Relaxed structures: P4/mmm MnAl(001) on P63/mmc MgMoN2(10-12)

4 cells of MnAl(001) on 1 of MgMoN2(10-12), with [100] along [1-210]; the film is strained by +4.4% and +4.2% in the plane and −4.7% along its normal. The learned potential PET-MAD placed the film on the substrate, for up to three pairs of terminations. DFT then relaxed up to 6 Å on each side of the interface, with the rest of the substrate held and the rest of the film rigid, and the same atoms of each slab alone.

The interface (16 Al, 20 Mg, 16 Mn, 20 Mo and 40 N atoms), relaxed in r2SCAN+rVV10:
112
Lattice="2.9063 0 0 0 11.6483 0 0 0 50.4" pbc="T T F"
N 1.452 8.853 7.53
N 0 0.19 8.509
Mo 1.456 10.308 8.52
Mg 2.906 7.703 8.595
Mg 1.454 1.771 8.681
N 0.001 3.385 8.873
Mo 1.46 4.795 9.294
N 0 9.605 9.846
N 1.455 6.783 10
Mo 0.002 11.52 10.739
N 1.455 1.378 10.871
Mg 0.003 2.894 11.037
Mg 1.454 8.72 11.055
N 1.455 4.501 11.225
Mo 0.002 6.049 11.397
N 1.453 10.711 12.022
N 0.001 7.923 12.378
Mo 1.453 0.941 12.937
N 0 2.469 13.127
Mg 1.453 4.035 13.307
Mg 0 9.859 13.307
N 0 5.6 13.487
Mo 1.453 7.128 13.685
N 0 0.138 14.244
N 1.453 9.018 14.64
Mo 0 2.029 15.198
N 1.453 3.557 15.397
Mg 0 5.122 15.577
Mg 1.453 10.946 15.577
N 1.453 6.688 15.757
Mo 0 8.216 15.955
N 1.453 1.226 16.514
N 0 10.106 16.91
Mo 1.453 3.116 17.468
N 0 4.644 17.666
Mg 0 0.386 17.846
Mg 1.453 6.21 17.846
N 0 7.775 18.027
Mo 1.453 9.303 18.225
N 0 2.314 18.783
N 1.453 11.194 19.18
Mo 0 4.204 19.738
N 1.453 5.732 19.936
Mg 1.453 1.473 20.116
Mg 0 7.298 20.116
N 1.453 8.863 20.296
Mo 0 10.391 20.495
N 1.453 3.401 21.053
N 0 0.633 21.449
Mo 1.453 5.292 22.008
N 0 6.82 22.206
Mg 0 2.561 22.386
Mg 1.453 8.385 22.386
N 0 9.951 22.566
Mo 1.453 11.479 22.764
N 0 4.489 23.323
N 1.453 1.721 23.719
Mo 0 6.38 24.277
N 1.453 7.908 24.476
Mg 1.453 3.649 24.656
Mg 0 9.473 24.656
N 1.453 11.037 24.834
Mo 0 0.91 25.023
N 1.453 5.586 25.59
N 0 2.802 25.965
Mo 1.453 7.476 26.567
N 0 9.004 26.778
Mg 0 4.739 26.904
Mg 1.453 10.558 26.953
N 0 0.475 27.09
Mo 1.453 1.992 27.26
N 0.001 6.683 27.888
N 1.453 3.927 28.223
Mo 2.906 8.575 28.847
Mg 1.456 5.847 29.133
N 1.452 10.11 29.089
Mg 2.905 0.009 29.227
N 1.452 1.558 29.352
Mo 0 3.044 29.464
Mn 1.45 9.948 31.045
N 2.896 5.842 31.072
Mn 1.442 7.312 31.291
Mn 1.449 1.555 31.359
Mn 1.442 4.434 31.424
Al 2.901 11.539 32.76
Al 2.899 8.775 32.935
Al 2.899 2.944 33.006
Al 2.897 5.872 33.089
Mn 1.446 1.394 34.548
Mn 1.444 7.339 34.627
Mn 1.446 10.232 34.577
Mn 1.445 4.382 34.659
Al 2.898 0.015 36.267
Al 2.898 2.927 36.267
Al 2.898 5.84 36.267
Al 2.898 8.752 36.267
Mn 1.445 1.471 37.944
Mn 1.445 4.383 37.944
Mn 1.445 7.296 37.944
Mn 1.445 10.208 37.944
Al 2.898 0.015 39.622
Al 2.898 2.927 39.622
Al 2.898 5.84 39.622
Al 2.898 8.752 39.622
Mn 1.445 1.471 41.3
Mn 1.445 4.383 41.3
Mn 1.445 7.296 41.3
Mn 1.445 10.208 41.3
Al 2.898 0.015 42.977
Al 2.898 2.927 42.977
Al 2.898 5.84 42.977
Al 2.898 8.752 42.977

The strained slab of P4/mmm MnAl(001) alone (16 Al and 16 Mn atoms), relaxed in r2SCAN+rVV10:
32
Lattice="2.9063 0 0 0 11.6483 0 0 0 25.6" pbc="T T F"
Mn 1.445 1.381 6.928
Mn 1.445 4.293 6.928
Mn 1.445 7.205 6.928
Mn 1.445 10.117 6.928
Al 2.898 2.837 8.606
Al 2.898 5.749 8.606
Al 2.898 8.661 8.606
Al 2.898 11.573 8.606
Mn 1.445 1.381 10.283
Mn 1.445 4.293 10.283
Mn 1.445 7.205 10.283
Mn 1.445 10.117 10.283
Al 2.898 2.837 11.961
Al 2.898 5.749 11.961
Al 2.898 8.661 11.961
Al 2.898 11.573 11.961
Mn 1.445 1.381 13.639
Mn 1.445 4.293 13.639
Mn 1.445 7.205 13.639
Mn 1.445 10.117 13.639
Al 2.898 2.837 15.317
Al 2.898 5.749 15.317
Al 2.898 8.661 15.317
Al 2.898 11.573 15.317
Mn 1.445 1.381 16.994
Mn 1.445 4.293 16.994
Mn 1.445 7.205 16.994
Mn 1.445 10.117 16.994
Al 2.898 2.837 18.672
Al 2.898 5.749 18.672
Al 2.898 8.661 18.672
Al 2.898 11.573 18.672
